Relaxed surfaces of MnCu4In (P63mc)

Miller indices refer to the conventional cell with roughly a = 5.0 Å, c = 7.9 Å. A slab's termination, or an adsorbate's site, needn't be the most stable one. Unless it was free, the lattice is the bulk crystal's, which may come from another functional.

A (10-10) slab (16 Cu, 4 In and 4 Mn atoms, net moment 16.5 μB), relaxed in RPBE:
24
Lattice="5.0232 0 0 0 8.0578 0 0 0 21.6394" pbc="T T F"
In 0 1.025 7.153
Cu 2.512 2.524 7.155
Mn 0 3.988 7.484
Cu 1.207 6.559 7.87
Cu 3.816 6.559 7.87
Cu 2.512 4.556 8.519
Cu 2.512 0.501 8.604
Cu 1.25 2.547 9.422
Cu 3.773 2.547 9.422
Mn 0 0.014 10.03
Cu 2.512 6.526 10.072
In 0 5.054 10.176
In 2.512 1.025 11.464
Cu 0 2.498 11.567
Mn 2.512 4.043 11.61
Cu 1.262 6.576 12.218
Cu 3.762 6.576 12.218
Cu 0 4.53 13.035
Cu 0 0.527 13.12
Cu 1.304 2.53 13.769
Cu 3.719 2.53 13.769
Mn 2.512 8.016 14.156
In 2.512 5.054 14.486
Cu 0 6.553 14.485

A (10-10) slab with Cl added as an adsorbate (1 Cl, 16 Cu, 4 In and 4 Mn atoms, net moment 16.7 μB), relaxed in RPBE with the first 12 atoms held:
25
Lattice="5.0232 0 0 0 8.0578 0 0 0 21.6394" pbc="T T F"
In 0 1.025 5.903
Cu 2.512 2.524 5.905
Mn 0 3.988 6.234
Cu 1.207 6.559 6.62
Cu 3.816 6.559 6.62
Cu 2.512 4.556 7.269
Cu 2.512 0.501 7.354
Cu 1.25 2.547 8.172
Cu 3.773 2.547 8.172
Mn 0 0.014 8.78
Cu 2.512 6.526 8.822
In 0 5.054 8.926
In 2.505 1.001 10.234
Cu 5.023 2.572 10.302
Mn 2.503 4.037 10.263
Cu 1.263 6.574 10.994
Cu 3.755 6.563 11.015
Cu 4.985 0.536 11.732
Cu 0.059 4.561 11.846
Cu 1.311 2.519 12.463
Cu 3.731 2.525 12.467
Mn 2.434 0.011 13.017
In 2.594 4.979 13.119
Cu 4.98 6.619 13.3
Cl 1.168 7.718 15.004

A (10-10) slab with Cl added as an adsorbate (1 Cl, 16 Cu, 4 In and 4 Mn atoms, net moment 16.2 μB), relaxed in RPBE with the first 12 atoms held:
25
Lattice="5.0232 0 0 0 8.0578 0 0 0 21.6394" pbc="T T F"
In 0 1.025 5.903
Cu 2.512 2.524 5.905
Mn 0 3.988 6.234
Cu 1.207 6.559 6.62
Cu 3.816 6.559 6.62
Cu 2.512 4.556 7.269
Cu 2.512 0.501 7.354
Cu 1.25 2.547 8.172
Cu 3.773 2.547 8.172
Mn 0 0.014 8.78
Cu 2.512 6.526 8.822
In 0 5.054 8.926
In 2.512 1.017 10.238
Cu 0 2.494 10.334
Mn 2.512 4.022 10.355
Cu 1.264 6.567 10.961
Cu 3.759 6.567 10.961
Cu 0 0.517 11.786
Cu 0 4.515 11.78
Cu 1.288 2.548 12.554
Cu 3.736 2.548 12.554
Mn 2.512 7.941 12.959
In 2.512 5.085 13.177
Cu 0 6.538 13.202
Cl 2.512 1.524 14.62

A (10-10) slab with OH added as an adsorbate (16 Cu, 1 H, 4 In, 4 Mn and 1 O atoms, net moment 16.7 μB), relaxed in RPBE with the first 12 atoms held:
26
Lattice="5.0232 0 0 0 8.0578 0 0 0 21.6394" pbc="T T F"
In 0 1.025 5.903
Cu 2.512 2.524 5.905
Mn 0 3.988 6.234
Cu 1.207 6.559 6.62
Cu 3.816 6.559 6.62
Cu 2.512 4.556 7.269
Cu 2.512 0.501 7.354
Cu 1.25 2.547 8.172
Cu 3.773 2.547 8.172
Mn 0 0.014 8.78
Cu 2.512 6.526 8.822
In 0 5.054 8.926
In 2.502 1 10.23
Cu 5.019 2.584 10.301
Mn 2.502 4.038 10.266
Cu 1.257 6.576 10.981
Cu 3.749 6.556 11.019
Cu 4.962 0.54 11.714
Cu 0.061 4.568 11.861
Cu 1.309 2.514 12.454
Cu 3.731 2.522 12.478
Mn 2.408 0.016 13.023
In 2.606 4.973 13.129
Cu 4.999 6.639 13.295
O 1.227 7.661 14.573
H 0.778 0.381 14.947

A (10-10) slab with OH added as an adsorbate (16 Cu, 1 H, 4 In, 4 Mn and 1 O atoms, net moment 16.1 μB), relaxed in RPBE with the first 12 atoms held:
26
Lattice="5.0232 0 0 0 8.0578 0 0 0 21.6394" pbc="T T F"
In 0 1.025 5.903
Cu 2.512 2.524 5.905
Mn 0 3.988 6.234
Cu 1.207 6.559 6.62
Cu 3.816 6.559 6.62
Cu 2.512 4.556 7.269
Cu 2.512 0.501 7.354
Cu 1.25 2.547 8.172
Cu 3.773 2.547 8.172
Mn 0 0.014 8.78
Cu 2.512 6.526 8.822
In 0 5.054 8.926
In 2.512 1.012 10.242
Cu 0 2.489 10.338
Mn 2.512 4.027 10.349
Cu 1.265 6.555 10.961
Cu 3.758 6.555 10.961
Cu 0 0.509 11.777
Cu 0 4.509 11.769
Cu 1.275 2.567 12.568
Cu 3.748 2.567 12.567
Mn 2.512 7.889 12.981
In 2.512 5.079 13.188
Cu 0 6.529 13.202
O 2.511 1.511 14.026
H 2.512 1.709 14.975

A (10-10) slab with OH added as an adsorbate (16 Cu, 1 H, 4 In, 4 Mn and 1 O atoms, net moment 16.3 μB), relaxed in RPBE with the first 12 atoms held:
26
Lattice="5.0232 0 0 0 8.0578 0 0 0 21.6394" pbc="T T F"
In 0 1.025 5.903
Cu 2.512 2.524 5.905
Mn 0 3.988 6.234
Cu 1.207 6.559 6.62
Cu 3.816 6.559 6.62
Cu 2.512 4.556 7.269
Cu 2.512 0.501 7.354
Cu 1.25 2.547 8.172
Cu 3.773 2.547 8.172
Mn 0 0.014 8.78
Cu 2.512 6.526 8.822
In 0 5.054 8.926
In 2.498 1.001 10.238
Cu 0.077 2.478 10.328
Mn 2.485 4.042 10.319
Cu 3.713 6.516 10.989
Cu 1.223 6.61 10.958
Cu 4.876 0.513 11.798
Cu 0.07 4.498 11.769
Cu 3.614 2.619 12.339
Cu 1.167 2.484 12.749
Mn 2.422 7.96 13.025
In 2.484 5.062 13.201
Cu 4.963 6.513 13.2
O 1.834 1.265 14.318
H 1.064 1.022 14.862
